Relaxed structures from a DFT study of these cases:
- an O vacancy with 2 N in place of 2 O beside it near the interface of amorphous SiO2 on amorphous InGaZnO4 (model 2)
- an O vacancy near the interface of amorphous SiO2 on amorphous InGaZnO4 (model 2)

They can include metastable forms and reference structures, such as a clean host or a free molecule. Learned potentials proposed many of the starting structures, and made any amorphous part.

A periodic cell (Ga20In20N2O147Si35Zn20, charge +2), relaxed in r2SCAN:
244
Lattice="11 0 0 0 11 0 0 0 26.7144" pbc="T T T"
O 6.956 1.483 0.126
In 8.377 5.807 0.1
In 10.968 9.041 0.064
O 3.497 9.084 0.147
Zn 9.011 1.171 0.202
O 7.224 3.974 0.539
Zn 10.708 3.533 0.59
O 6.697 6.935 0.765
Zn 5.858 0.205 0.94
O 6.745 9.503 0.935
O 9.711 10.552 0.982
Ga 2.514 10.544 1.071
Zn 2.655 7.58 1.236
O 9.71 7.804 1.301
Zn 2.334 2.569 1.69
O 3.93 6.258 1.73
O 4.201 0.069 1.789
O 9.538 2.415 1.799
O 1.444 9.19 1.827
O 0.991 4.085 2.015
O 1.585 0.866 2.137
O 9.05 5.325 2.119
In 8.456 9.218 2.255
Zn 10.532 0.715 2.428
Zn 10.679 6.55 2.362
In 7.866 3.43 2.572
In 5.702 6.655 2.61
O 3.484 3.311 2.987
O 1.452 6.826 2.97
In 2.804 5.236 3.205
O 6.577 1.986 3.358
Ga 4.532 10.256 3.438
O 7.44 7.627 3.483
O 8.916 10.797 3.54
Ga 1.635 8.573 3.643
O 6.724 5.048 3.663
In 0.019 3.562 3.764
O 3.533 8.743 3.775
O 6.316 10.163 3.811
Ga 8.462 5.968 3.856
Zn 4.784 2.37 4.007
Zn 1.894 0.775 4.186
O 0.162 1.607 4.296
Ga 7.343 0.642 4.397
O 9.125 4.037 4.428
O 3.811 0.603 4.488
O 4.403 6.226 4.474
O 10.028 6.712 4.475
O 0.895 9.971 4.638
Zn 10.075 0.071 5.149
O 1.506 4.579 5.114
Zn 6.82 8.65 5.128
Ga 5.707 5.096 5.338
Ga 3.701 7.668 5.528
O 4.549 3.596 5.617
O 1.783 7.727 5.587
O 8.59 1.294 5.654
In 0.24 6.257 6.107
O 5.01 8.951 6.092
O 8.251 9.528 6.112
Ga 2.751 3.569 6.154
O 6.631 6.681 6.165
O 6.111 0.93 6.252
O 2.42 1.737 6.405
In 9.007 3.191 6.414
O 7.011 4.167 6.435
In 4.233 0.043 6.51
Ga 1.058 9.412 6.467
O 10.945 10.9 6.964
O 3.959 6.62 7.144
Zn 7.787 0.333 7.247
O 9.505 5.245 7.214
Zn 6.098 2.636 7.258
O 2.646 9.822 7.296
Ga 0.88 1.407 7.422
O 10.85 2.926 7.446
Ga 7.682 5.716 7.355
O 10.829 8.236 7.443
Ga 9.028 8.764 7.535
Zn 5.575 7.665 7.562
O 2.798 4.04 7.933
O 8.009 2.212 8.151
O 1.027 6.012 8.183
Ga 2.93 5.858 8.433
O 8.163 7.378 8.414
O 4.469 0.395 8.636
Zn 10.946 4.433 8.647
O 8.364 10.09 8.761
Zn 3.324 2.393 8.854
O 5.378 2.915 9.031
O 1.628 1.342 9.123
O 7.067 5.235 9.122
In 3.555 9.499 9.142
Ga 0.633 7.691 9.197
O 5.389 8.44 9.281
O 2.557 7.574 9.596
Ga 8.531 2.632 9.826
Ga 8.665 6.105 9.82
Zn 9.926 10.556 9.846
Ga 5.595 4.478 9.97
O 0.518 9.47 9.955
O 3.957 5.443 10.051
O 9.399 4.321 10.204
In 7.155 8.928 10.192
O 9.896 1.46 10.254
O 10.319 6.955 10.272
In 5.184 1.113 10.48
Ga 0.656 1.964 10.521
O 3.664 2.501 10.85
O 1.015 3.791 10.794
O 7.279 2.025 11.148
O 3.553 10.446 11.052
O 7.861 7.101 11.193
Ga 3.618 6.867 11.295
O 8.84 9.708 11.435
O 6.118 10.41 11.54
Ga 2.774 3.896 11.557
In 1.576 10.066 11.632
O 5.892 4.575 11.821
Zn 10.591 4.705 11.849
O 0.855 0.987 12.064
In 9.669 7.929 12.211
O 2.619 8.181 12.235
In 7.844 0.333 12.338
O 5.146 7.516 12.32
O 2.84 5.553 12.488
Zn 6.793 3.162 12.768
In 6.779 6.255 12.751
In 4.382 9.459 12.75
O 10.694 6.273 12.921
O 2.495 3.123 13.217
Zn 1.413 6.981 13.152
O 0.305 9.119 13.225
O 6.276 1.427 13.639
O 7.972 4.622 13.56
O 10.399 3.576 13.75
O 9.122 0.802 13.831
In 0.845 2.011 13.849
O 8.06 7.663 13.82
O 2.567 10.386 13.767
Si 1.197 9.831 14.4
In 2.662 4.617 14.549
Si 9.145 4.174 14.63
O 5.9 10.053 14.654
O 0.324 0.13 14.952
Si 5.824 0.777 15.044
Si 9.668 0.058 15.126
O 2.003 6.426 15.191
O 3.837 8.318 15.297
Si 8.06 8.357 15.277
O 9.136 9.548 15.254
O 4.314 1.235 15.417
O 8.368 3.047 15.509
O 1.894 2.684 15.593
N 6.386 8.959 15.558
O 9.634 5.293 15.718
O 1.313 8.87 15.688
Si 5.221 7.73 15.849
O 4.109 3.836 16.03
Si 2.429 7.762 16.003
Si 3.354 2.311 16.174
O 6.806 1.065 16.274
N 5.386 6.202 16.257
O 9.393 0.846 16.498
O 8.334 7.39 16.529
Si 8.175 1.898 16.618
Si 4.908 4.857 17.144
Si 9.177 6.087 17.07
O 2.777 7.715 17.55
O 3.167 1.859 17.677
O 6.054 3.917 17.765
O 8.257 5.189 18.029
O 10.413 6.555 18.007
O 8.168 2.511 18.093
O 3.843 5.099 18.333
O 0.757 0.771 18.378
Si 7.469 3.892 18.572
Si 1.993 1.779 18.788
O 1.365 3.221 19.128
Si 2.654 8.053 19.15
O 9.832 9.83 19.248
O 3.066 9.579 19.45
Si 10.856 0.07 19.555
Si 10.854 6.718 19.585
O 1.166 7.657 19.58
Si 3.888 5.54 19.915
O 3.702 7.138 19.933
O 2.83 1.177 20.034
O 7.386 3.868 20.17
O 0.163 5.264 20.25
O 9.965 1.197 20.321
Si 1.269 4.092 20.501
O 9.753 7.525 20.464
O 5.314 5.286 20.556
Si 9.29 9.07 20.633
O 0.968 10.492 20.596
Si 2.56 10.67 20.557
O 2.714 4.791 20.719
O 7.703 9.12 20.991
Si 6.469 4.509 21.357
O 0.993 3.064 21.725
Si 9.408 0.69 21.773
O 9.835 10.078 21.835
O 7.787 0.628 21.877
O 3.182 10.528 22.005
O 5.777 3.346 22.23
Si 7.247 10.108 22.236
O 7.288 5.54 22.256
O 5.655 9.976 22.315
O 10.066 1.652 22.88
Si 4.401 10.682 23.038
Si 0.489 2.402 23.123
O 4.842 1.188 23.386
O 9.58 5.067 23.4
O 8.742 7.481 23.367
Si 8.211 5.948 23.525
Si 5.262 2.72 23.609
O 7.847 9.836 23.725
O 1.389 1.329 23.978
O 3.909 3.448 24.181
O 0.476 3.582 24.206
O 0.89 6.102 24.287
Si 8.837 8.73 24.397
O 3.909 9.981 24.395
Si 10.742 4.974 24.495
O 6.427 2.902 24.735
O 3.175 7.417 24.79
O 10.291 9.2 24.842
O 7.522 5.695 24.936
Si 2.021 6.442 25.39
Si 3.981 8.704 25.371
O 5.554 8.333 25.466
Si 1.187 1.326 25.61
Si 3.43 3.595 25.716
O 8.131 8.255 25.809
O 2.72 5.031 25.92
O 10.206 4.951 26.051
O 10.756 1.872 26.154
O 2.344 2.429 26.247
O 1.521 10.868 26.227
Si 6.341 2.953 26.359
O 1.28 7.2 26.613
Si 6.706 8.279 26.563
O 4.733 3.231 26.663

A periodic cell (Ga20In20N2O147Si35Zn20, charge +3, net moment 1 μB), relaxed in r2SCAN:
244
Lattice="11 0 0 0 11 0 0 0 26.7144" pbc="T T T"
O 6.948 1.472 0.132
In 8.334 5.76 0.058
In 0.001 9.051 0.103
Zn 8.996 1.218 0.203
O 3.502 9.1 0.158
O 7.207 3.955 0.541
Zn 10.703 3.552 0.582
O 6.695 6.92 0.773
Zn 5.842 0.182 0.907
O 6.749 9.492 0.941
Ga 2.525 10.558 1.088
O 9.705 10.61 1.052
Zn 2.665 7.588 1.237
O 9.739 7.886 1.365
Zn 2.31 2.581 1.675
O 3.925 6.249 1.722
O 4.21 0.079 1.806
O 9.535 2.427 1.8
O 1.456 9.21 1.842
O 0.98 4.099 2.01
O 9.045 5.351 2.095
O 1.585 0.877 2.171
In 8.411 9.204 2.3
Zn 10.678 6.558 2.359
Zn 10.537 0.737 2.48
In 7.864 3.436 2.574
In 5.694 6.639 2.609
O 3.437 3.302 3.007
O 1.455 6.843 2.959
In 2.792 5.245 3.198
O 6.571 2.01 3.387
Ga 4.565 10.251 3.442
O 7.429 7.623 3.491
O 8.989 10.82 3.519
O 6.728 5.047 3.656
Ga 1.644 8.582 3.653
In 0.024 3.577 3.766
Ga 8.466 5.967 3.848
O 3.552 8.746 3.774
O 6.37 10.174 3.806
Zn 4.763 2.379 3.993
O 0.118 1.59 4.242
Zn 1.908 0.814 4.277
O 9.122 4.033 4.415
O 3.854 0.589 4.506
Ga 7.269 0.694 4.484
O 4.406 6.217 4.464
O 10.032 6.703 4.467
O 0.894 9.983 4.651
O 1.499 4.594 5.098
Zn 6.849 8.634 5.15
Zn 10.049 10.988 5.195
Ga 5.71 5.091 5.334
Ga 3.716 7.663 5.521
O 4.553 3.587 5.617
O 1.797 7.733 5.575
O 8.619 1.276 5.654
O 8.351 9.526 6.046
Ga 2.745 3.575 6.131
In 0.239 6.263 6.113
O 5.044 8.943 6.081
O 6.159 0.919 6.242
O 6.638 6.679 6.154
O 2.335 1.748 6.274
In 9.019 3.206 6.411
O 7.02 4.165 6.42
In 4.284 0.003 6.516
Ga 1.082 9.408 6.476
O 10.957 10.907 6.963
O 3.97 6.611 7.126
O 9.511 5.252 7.199
Zn 7.831 0.365 7.297
Zn 6.1 2.652 7.26
Ga 7.693 5.719 7.346
O 2.671 9.824 7.287
Ga 0.879 1.429 7.412
O 10.851 2.944 7.44
O 10.85 8.238 7.434
Ga 9.047 8.759 7.525
Zn 5.582 7.645 7.571
O 2.801 4.034 7.908
O 8.013 2.229 8.142
O 1.036 6.01 8.176
Ga 2.938 5.859 8.423
O 8.163 7.383 8.39
O 4.491 0.398 8.62
Zn 10.97 4.429 8.678
O 8.375 10.084 8.736
Zn 3.347 2.428 8.875
O 5.384 2.918 9.027
O 1.664 1.364 9.089
O 7.077 5.237 9.105
Ga 0.648 7.695 9.199
In 3.555 9.506 9.153
O 5.397 8.458 9.264
O 2.567 7.577 9.576
Ga 8.542 2.634 9.828
Ga 8.671 6.109 9.814
O 0.545 9.485 9.934
Zn 9.933 10.545 9.856
Ga 5.607 4.484 9.967
O 3.975 5.454 10.024
O 9.921 1.461 10.195
O 9.403 4.324 10.2
In 7.154 8.927 10.2
O 10.313 6.978 10.251
In 5.182 1.105 10.491
Ga 0.676 1.957 10.499
O 1.015 3.793 10.757
O 3.678 2.514 10.858
O 7.294 2.017 11.142
O 3.561 10.456 11.054
O 7.861 7.099 11.183
Ga 3.632 6.861 11.29
O 8.843 9.709 11.421
O 6.122 10.406 11.534
Ga 2.762 3.898 11.56
In 1.579 10.061 11.637
O 5.903 4.574 11.809
Zn 10.586 4.673 11.866
O 0.855 0.986 12.045
In 9.669 7.923 12.214
O 2.623 8.176 12.219
O 5.158 7.521 12.298
In 7.838 0.325 12.351
O 2.857 5.549 12.477
Zn 6.795 3.159 12.767
In 6.78 6.255 12.751
In 4.378 9.451 12.764
O 10.705 6.266 12.898
Zn 1.425 6.967 13.146
O 2.44 3.132 13.206
O 0.302 9.113 13.215
O 6.272 1.42 13.632
O 7.963 4.621 13.558
O 10.382 3.572 13.737
O 9.139 0.801 13.82
In 0.817 1.996 13.848
O 8.063 7.664 13.808
O 2.559 10.377 13.758
Si 1.191 9.82 14.398
Si 9.133 4.17 14.631
In 2.645 4.599 14.565
O 5.892 10.043 14.643
O 0.322 0.12 14.95
Si 5.817 0.77 15.04
Si 9.665 0.054 15.125
O 1.998 6.419 15.177
O 9.126 9.547 15.244
O 3.832 8.306 15.281
Si 8.054 8.352 15.27
O 4.308 1.227 15.411
O 8.357 3.038 15.502
N 6.378 8.947 15.545
O 1.888 2.667 15.584
O 9.63 5.286 15.715
O 1.308 8.857 15.681
Si 5.213 7.719 15.845
O 4.094 3.823 16.033
Si 2.427 7.753 15.997
Si 3.345 2.295 16.177
N 5.376 6.189 16.248
O 6.805 1.052 16.265
O 9.391 0.845 16.493
O 8.329 7.383 16.518
Si 8.168 1.892 16.617
Si 4.899 4.847 17.144
Si 9.166 6.081 17.068
O 2.782 7.712 17.542
O 3.151 1.838 17.676
O 6.04 3.901 17.764
O 8.235 5.183 18.014
O 10.395 6.546 18.013
O 8.161 2.505 18.09
O 3.835 5.097 18.332
O 0.741 0.764 18.39
Si 7.457 3.885 18.568
Si 1.982 1.768 18.795
O 1.361 3.213 19.132
Si 2.645 8.051 19.143
O 9.815 9.825 19.27
O 3.057 9.576 19.446
Si 10.845 0.062 19.569
Si 10.847 6.715 19.587
O 1.152 7.663 19.561
Si 3.882 5.539 19.913
O 3.683 7.134 19.935
O 2.818 1.168 20.043
O 7.381 3.867 20.167
O 9.958 1.188 20.342
O 0.169 5.264 20.254
Si 1.27 4.088 20.502
O 5.315 5.3 20.547
O 9.753 7.517 20.481
O 0.958 10.48 20.607
Si 2.55 10.659 20.56
O 2.72 4.777 20.724
Si 9.286 9.06 20.654
O 7.7 9.104 21.022
Si 6.475 4.532 21.347
O 0.989 3.064 21.733
Si 9.405 0.681 21.794
O 7.784 0.618 21.911
O 9.829 10.068 21.863
O 3.171 10.508 22.01
O 5.787 3.386 22.247
O 7.31 5.579 22.22
O 5.648 9.972 22.332
Si 7.24 10.099 22.256
O 10.065 1.648 22.899
Si 4.391 10.688 23.034
Si 0.487 2.401 23.126
O 4.823 1.204 23.355
O 9.579 5.055 23.394
O 8.8 7.479 23.404
Si 8.221 5.954 23.504
Si 5.25 2.729 23.6
O 7.823 9.815 23.756
O 1.384 1.327 23.992
O 3.898 3.451 24.188
O 0.481 3.583 24.216
O 0.881 6.113 24.297
Si 8.832 8.735 24.426
O 3.914 10.005 24.413
Si 10.74 4.974 24.488
O 6.409 2.886 24.742
O 3.166 7.434 24.805
O 7.495 5.688 24.897
O 10.258 9.273 24.915
Si 2.015 6.45 25.396
Si 3.98 8.72 25.376
O 5.551 8.336 25.479
Si 1.172 1.329 25.616
Si 3.417 3.599 25.718
O 8.137 8.219 25.832
O 2.711 5.038 25.928
O 10.191 4.957 26.044
O 10.74 1.876 26.163
O 2.327 2.435 26.261
O 1.502 10.877 26.26
Si 6.317 2.937 26.358
O 1.275 7.209 26.625
Si 6.705 8.263 26.57
O 4.715 3.223 26.674

A periodic cell (Ga20In20N2O147Si35Zn20, charge +1, net moment 1 μB), relaxed in r2SCAN:
244
Lattice="11 0 0 0 11 0 0 0 26.7144" pbc="T T T"
O 6.971 1.458 0.138
In 8.377 5.777 0.077
In 10.986 9.044 0.071
Zn 9.019 1.172 0.221
O 3.514 9.064 0.156
O 7.235 3.954 0.538
Zn 10.722 3.528 0.605
O 6.695 6.905 0.753
O 6.786 9.485 0.915
Zn 5.881 0.175 0.955
O 9.734 10.559 0.988
Ga 2.535 10.531 1.098
Zn 2.657 7.568 1.245
O 9.736 7.828 1.317
Zn 2.349 2.564 1.717
O 3.948 6.253 1.722
O 4.224 0.055 1.794
O 9.541 2.418 1.792
O 1.454 9.183 1.831
O 1.01 4.083 2.015
O 9.065 5.337 2.095
O 1.615 0.86 2.153
In 8.482 9.238 2.269
Zn 10.556 0.732 2.439
Zn 10.699 6.562 2.361
In 7.886 3.442 2.582
In 5.714 6.67 2.61
O 3.507 3.321 2.994
O 1.476 6.833 2.963
In 2.828 5.247 3.21
O 6.596 2.005 3.365
O 7.46 7.644 3.468
Ga 4.558 10.264 3.456
O 8.936 10.826 3.541
O 6.743 5.069 3.653
Ga 1.648 8.584 3.653
In 0.05 3.597 3.785
Ga 8.484 5.988 3.839
O 3.551 8.751 3.755
O 6.352 10.184 3.787
Zn 4.808 2.389 4.023
Zn 1.918 0.814 4.233
O 0.172 1.632 4.271
Ga 7.361 0.668 4.418
O 9.143 4.068 4.412
O 3.848 0.618 4.495
O 4.425 6.249 4.462
O 10.054 6.732 4.452
O 0.925 10.001 4.635
O 1.53 4.623 5.099
Zn 6.861 8.675 5.126
Zn 10.09 0.096 5.15
Ga 5.729 5.131 5.336
Ga 3.721 7.698 5.516
O 8.624 1.345 5.648
O 4.571 3.628 5.617
O 1.802 7.757 5.574
O 5.033 8.99 6.05
Ga 2.767 3.61 6.147
In 0.246 6.305 6.122
O 6.65 6.733 6.14
O 8.296 9.572 6.089
O 6.151 0.962 6.239
O 2.399 1.782 6.331
In 9.032 3.247 6.415
O 7.035 4.223 6.42
In 4.275 0.068 6.52
Ga 1.095 9.46 6.472
O 10.979 10.949 6.945
O 3.981 6.651 7.119
Zn 6.122 2.686 7.248
O 9.532 5.301 7.176
Zn 7.838 0.399 7.26
Ga 7.718 5.786 7.331
O 2.687 9.85 7.296
Ga 0.892 1.465 7.409
O 10.886 3.001 7.422
O 10.867 8.291 7.438
Zn 5.586 7.714 7.541
Ga 9.071 8.835 7.533
O 2.804 4.097 7.916
O 8.02 2.279 8.126
O 1.046 6.071 8.19
Ga 2.945 5.926 8.428
O 8.202 7.437 8.382
O 4.463 0.5 8.62
Zn 0.018 4.463 8.693
O 8.409 10.149 8.747
Zn 3.348 2.467 8.854
O 5.392 3.011 9.009
O 1.675 1.401 9.088
O 7.096 5.312 9.082
Ga 0.655 7.764 9.218
O 5.409 8.534 9.219
In 3.571 9.596 9.18
O 2.573 7.654 9.596
Ga 8.563 2.69 9.805
Ga 8.689 6.174 9.811
Ga 5.615 4.587 9.932
Zn 9.916 10.603 9.937
O 3.978 5.537 10.018
O 0.53 9.535 9.981
O 9.951 1.53 10.134
O 9.418 4.387 10.176
In 7.169 8.996 10.167
O 10.33 7.03 10.269
In 5.229 1.24 10.457
Ga 0.692 2.001 10.489
O 1.021 3.845 10.727
O 3.677 2.59 10.847
O 7.332 2.111 11.107
O 3.542 10.522 11.077
O 7.87 7.165 11.174
Ga 3.638 6.944 11.301
O 6.131 10.516 11.34
O 8.818 9.762 11.465
Ga 2.759 3.961 11.557
In 1.581 10.095 11.684
O 5.933 4.709 11.762
Zn 10.58 4.705 11.855
O 0.802 1.013 12.028
O 5.168 7.622 12.25
In 9.653 7.967 12.238
O 2.641 8.243 12.268
In 7.699 0.374 12.38
O 2.863 5.609 12.472
Zn 6.849 3.317 12.697
In 6.771 6.358 12.747
In 4.397 9.569 12.792
O 10.71 6.288 12.902
O 2.372 3.2 13.197
Zn 1.404 7.059 13.156
O 0.285 9.092 13.279
O 6.179 1.715 13.473
O 10.307 3.501 13.625
O 7.981 4.712 13.598
In 0.791 1.987 13.835
O 8.075 7.646 13.85
O 2.447 10.478 13.772
O 9.005 0.687 13.859
O 5.625 10.36 14.257
In 2.567 4.674 14.546
Si 1.136 9.865 14.452
Si 9.135 4.109 14.606
Si 5.615 0.903 14.767
O 0.22 0.142 14.989
O 4.12 1.401 15.196
O 2.003 6.516 15.166
Si 9.566 10.964 15.153
O 9.226 9.408 15.306
Si 8.155 8.204 15.372
O 3.908 8.348 15.45
O 8.337 2.988 15.462
O 1.726 2.764 15.581
O 9.807 5.07 15.751
O 1.364 8.944 15.754
Si 5.265 7.661 15.967
Si 2.458 7.806 16.047
N 6.595 8.646 15.955
O 6.577 1.138 16.058
Si 3.198 2.341 16.107
O 3.943 3.858 16.078
N 5.269 6.112 16.319
O 9.159 0.716 16.506
Si 7.976 1.819 16.515
O 8.617 7.195 16.527
Si 9.324 5.859 17.097
Si 4.788 4.795 17.202
O 3.046 1.773 17.578
O 2.682 7.636 17.613
O 5.955 3.881 17.811
O 7.971 2.364 18.026
O 8.289 5.005 17.979
O 10.513 6.293 18.106
O 0.683 0.736 18.388
O 3.75 5.014 18.421
Si 7.401 3.782 18.539
Si 1.946 1.726 18.757
O 1.362 3.175 19.157
Si 2.612 7.973 19.206
O 9.828 9.75 19.279
O 3.027 9.5 19.492
Si 10.816 0.021 19.575
Si 10.862 6.593 19.677
O 1.14 7.577 19.697
O 2.836 1.115 19.962
Si 3.861 5.47 19.984
O 3.669 7.067 19.994
O 7.364 3.791 20.146
O 9.907 1.128 20.348
O 0.173 5.173 20.411
O 9.713 7.429 20.473
Si 1.285 3.994 20.563
O 5.308 5.24 20.592
Si 9.275 8.983 20.65
O 0.948 10.493 20.622
Si 2.544 10.639 20.552
O 2.723 4.695 20.821
O 7.687 9.046 21.011
Si 6.481 4.445 21.346
O 1.013 2.912 21.739
Si 9.389 0.607 21.806
O 7.769 0.552 21.92
O 9.819 9.993 21.857
O 3.177 10.548 22.002
O 5.799 3.29 22.241
O 7.328 5.473 22.229
O 5.634 9.912 22.329
Si 7.228 10.03 22.255
O 10.062 1.56 22.916
Si 4.391 10.646 23.043
Si 0.487 2.31 23.148
O 4.866 1.138 23.413
O 9.608 5.012 23.388
O 8.775 7.42 23.362
Si 8.236 5.887 23.505
Si 5.279 2.674 23.621
O 7.825 9.749 23.744
O 1.394 1.258 24.012
O 3.924 3.404 24.19
O 0.489 3.525 24.195
O 0.919 6.048 24.288
Si 8.852 8.667 24.398
O 3.88 9.937 24.388
Si 10.765 4.923 24.488
O 6.443 2.865 24.746
O 3.2 7.372 24.812
O 10.294 9.164 24.847
O 7.533 5.634 24.909
Si 2.036 6.403 25.403
Si 3.991 8.676 25.382
O 5.572 8.334 25.462
Si 1.198 1.291 25.641
Si 3.445 3.555 25.725
O 8.151 8.169 25.807
O 2.732 4.989 25.932
O 10.216 4.918 26.038
O 10.774 1.857 26.172
O 2.365 2.389 26.257
O 1.524 10.832 26.257
Si 6.355 2.925 26.369
O 1.288 7.173 26.613
Si 6.725 8.252 26.56
O 4.748 3.2 26.672

A periodic cell (Ga20In20N2O147Si35Zn20, charge -1, net moment 1 μB), relaxed in r2SCAN:
244
Lattice="11 0 0 0 11 0 0 0 26.7144" pbc="T T T"
O 6.955 1.416 0.1
In 8.374 5.74 0.064
In 10.989 9.028 0.074
Zn 9.011 1.141 0.198
O 3.518 9.054 0.15
O 7.233 3.917 0.495
Zn 10.708 3.499 0.607
O 6.706 6.883 0.738
O 6.801 9.469 0.901
Zn 5.897 0.162 1.008
O 9.736 10.54 0.973
Ga 2.534 10.532 1.096
Zn 2.652 7.561 1.246
O 9.737 7.807 1.304
O 9.498 2.384 1.734
Zn 2.325 2.561 1.735
O 3.949 6.242 1.69
O 4.218 0.046 1.798
O 1.44 9.181 1.807
O 0.982 4.066 2.014
O 1.605 0.854 2.138
O 9.048 5.31 2.069
In 8.491 9.217 2.277
Zn 10.539 0.739 2.435
Zn 10.69 6.535 2.361
In 7.874 3.419 2.57
In 5.706 6.667 2.6
O 3.545 3.338 2.929
O 1.48 6.834 2.93
In 2.837 5.247 3.206
O 6.575 1.976 3.334
O 7.458 7.632 3.456
Ga 4.54 10.262 3.475
O 8.924 10.827 3.524
O 6.724 5.054 3.635
Ga 1.623 8.586 3.642
O 3.528 8.748 3.716
In 0.059 3.627 3.833
Ga 8.468 5.963 3.826
O 6.342 10.176 3.763
Zn 4.792 2.388 4.017
O 0.141 1.637 4.23
Zn 1.894 0.826 4.264
Ga 7.34 0.657 4.418
O 9.109 4.05 4.386
O 4.421 6.258 4.43
O 10.057 6.7 4.408
O 3.831 0.625 4.498
O 0.905 10.014 4.618
Zn 10.071 0.098 5.148
O 1.551 4.641 5.086
Zn 6.848 8.665 5.124
Ga 5.709 5.131 5.329
Ga 3.702 7.707 5.484
O 1.784 7.778 5.537
O 8.6 1.339 5.641
O 4.546 3.632 5.592
O 5.011 9.004 6.008
In 0.24 6.328 6.114
O 6.622 6.73 6.126
O 8.296 9.566 6.06
O 6.134 0.968 6.245
Ga 2.758 3.617 6.169
O 2.353 1.793 6.305
In 8.991 3.243 6.408
O 7.006 4.22 6.421
In 4.25 0.091 6.545
Ga 1.085 9.48 6.47
O 10.975 10.97 6.929
O 9.506 5.309 7.129
O 3.942 6.644 7.059
Zn 7.82 0.402 7.271
Zn 6.107 2.689 7.288
Ga 7.697 5.799 7.33
O 2.675 9.858 7.299
Ga 0.874 1.483 7.434
O 10.864 3.016 7.379
O 10.857 8.301 7.413
Zn 5.529 7.716 7.517
Ga 9.057 8.839 7.525
O 2.805 4.119 7.927
O 8.006 2.275 8.142
O 1.015 6.067 8.178
Ga 2.929 5.963 8.419
O 8.177 7.44 8.363
O 4.407 0.556 8.634
Zn 10.901 4.509 8.62
O 8.403 10.15 8.729
Zn 3.317 2.531 8.934
O 5.369 3.053 9.038
O 1.657 1.454 9.106
O 7.137 5.277 9.075
Ga 0.631 7.791 9.217
O 5.374 8.556 9.174
In 3.547 9.64 9.218
O 2.531 7.679 9.547
Ga 8.564 2.662 9.834
Ga 8.678 6.173 9.823
O 4.088 5.687 9.918
Ga 5.626 4.639 9.952
O 0.493 9.566 9.977
Zn 9.847 10.593 10.008
O 9.969 1.516 10.134
In 7.143 8.985 10.134
O 9.452 4.368 10.151
O 10.287 7.069 10.241
In 5.256 1.303 10.453
Ga 0.688 1.986 10.552
O 3.676 2.599 10.923
O 1.05 3.776 10.947
O 7.343 2.098 11.141
O 3.48 10.486 11.136
O 7.821 7.152 11.162
O 6.1 10.537 11.172
Ga 3.652 6.959 11.265
O 8.751 9.742 11.492
In 1.513 10.065 11.716
Ga 2.733 3.834 11.804
O 5.951 4.738 11.777
Zn 10.537 4.619 11.908
O 0.868 1.048 12.115
O 2.561 8.17 12.248
O 5.135 7.64 12.295
In 9.61 7.939 12.255
O 2.985 5.589 12.436
In 7.497 0.254 12.477
Zn 6.929 3.341 12.677
In 6.765 6.383 12.792
O 10.666 6.239 12.855
In 4.263 9.52 12.887
Zn 1.363 6.946 13.167
O 0.215 9.031 13.274
O 6.035 1.891 13.488
O 2.521 3.333 13.567
O 10.28 3.385 13.614
O 8.03 4.696 13.618
O 2.356 10.395 13.812
In 0.878 2.025 13.936
O 8.143 7.561 13.868
O 8.766 0.619 13.957
O 5.729 10.466 13.996
In 3.285 5 14.511
Si 1.011 9.819 14.47
Si 9.169 4.054 14.615
Si 5.58 0.927 14.702
O 0.061 0.067 14.943
O 1.92 6.488 15.124
O 4.059 1.149 15.216
Si 9.432 10.885 15.194
Si 8.076 8.07 15.432
O 3.812 8.309 15.352
O 9.095 9.342 15.412
O 8.334 2.993 15.518
O 9.932 4.976 15.734
O 1.617 2.232 15.808
N 4.808 5.874 15.841
Si 5.17 7.504 15.753
O 1.257 8.919 15.787
N 6.498 8.34 15.857
O 6.525 1.139 16.013
Si 2.371 7.781 15.992
Si 3.154 2.09 16.151
O 3.946 3.561 16.151
Si 7.921 1.789 16.505
O 8.721 7.076 16.537
O 9.094 0.681 16.555
Si 4.741 4.686 17.07
Si 9.494 5.791 17.071
O 2.672 7.618 17.56
O 3.199 1.628 17.692
O 6.136 4.218 17.678
O 7.814 2.321 18.024
O 8.593 4.878 18.055
O 10.688 6.292 18.057
O 0.748 0.659 18.395
O 3.806 4.977 18.356
Si 7.478 3.817 18.499
Si 2.01 1.651 18.77
O 1.412 3.112 19.129
Si 2.647 7.96 19.145
O 9.844 9.703 19.259
O 3.058 9.486 19.459
Si 10.936 6.568 19.643
Si 10.855 10.955 19.554
O 1.206 7.56 19.73
Si 3.901 5.454 19.91
O 3.728 7.051 19.899
O 2.807 1.08 20.068
O 7.359 3.797 20.107
O 9.953 1.076 20.322
O 0.217 5.139 20.378
O 9.759 7.383 20.434
Si 1.328 3.958 20.515
O 5.324 5.244 20.575
Si 9.302 8.931 20.625
O 0.956 10.39 20.62
Si 2.549 10.569 20.564
O 2.763 4.679 20.751
O 7.713 8.991 20.997
Si 6.494 4.441 21.315
O 1.049 2.903 21.716
Si 9.422 0.565 21.775
O 9.832 9.947 21.841
O 7.8 0.514 21.882
O 3.183 10.413 22.011
O 5.811 3.287 22.212
O 7.346 5.462 22.205
Si 7.259 9.994 22.229
O 5.664 9.885 22.309
O 10.088 1.533 22.876
Si 4.411 10.608 23.021
Si 0.511 2.292 23.116
O 4.849 1.126 23.32
O 8.794 7.4 23.348
O 9.622 4.992 23.366
Si 8.251 5.867 23.486
Si 5.276 2.652 23.579
O 7.847 9.729 23.724
O 1.409 1.24 23.986
O 3.925 3.38 24.156
O 0.501 3.507 24.162
O 0.928 6.032 24.269
Si 8.868 8.645 24.387
O 3.938 9.944 24.403
Si 10.778 4.901 24.471
O 6.438 2.817 24.708
O 3.198 7.384 24.785
O 10.309 9.14 24.837
O 7.542 5.609 24.883
Si 2.047 6.399 25.382
Si 4.005 8.668 25.384
O 5.579 8.296 25.459
Si 1.204 1.28 25.619
Si 3.447 3.538 25.695
O 8.155 8.149 25.785
O 2.756 4.985 25.889
O 10.223 4.89 26.014
O 10.772 1.837 26.134
O 2.358 2.388 26.223
O 1.543 10.826 26.235
Si 6.353 2.884 26.335
O 4.75 3.176 26.63
O 1.297 7.16 26.591
Si 6.738 8.232 26.555
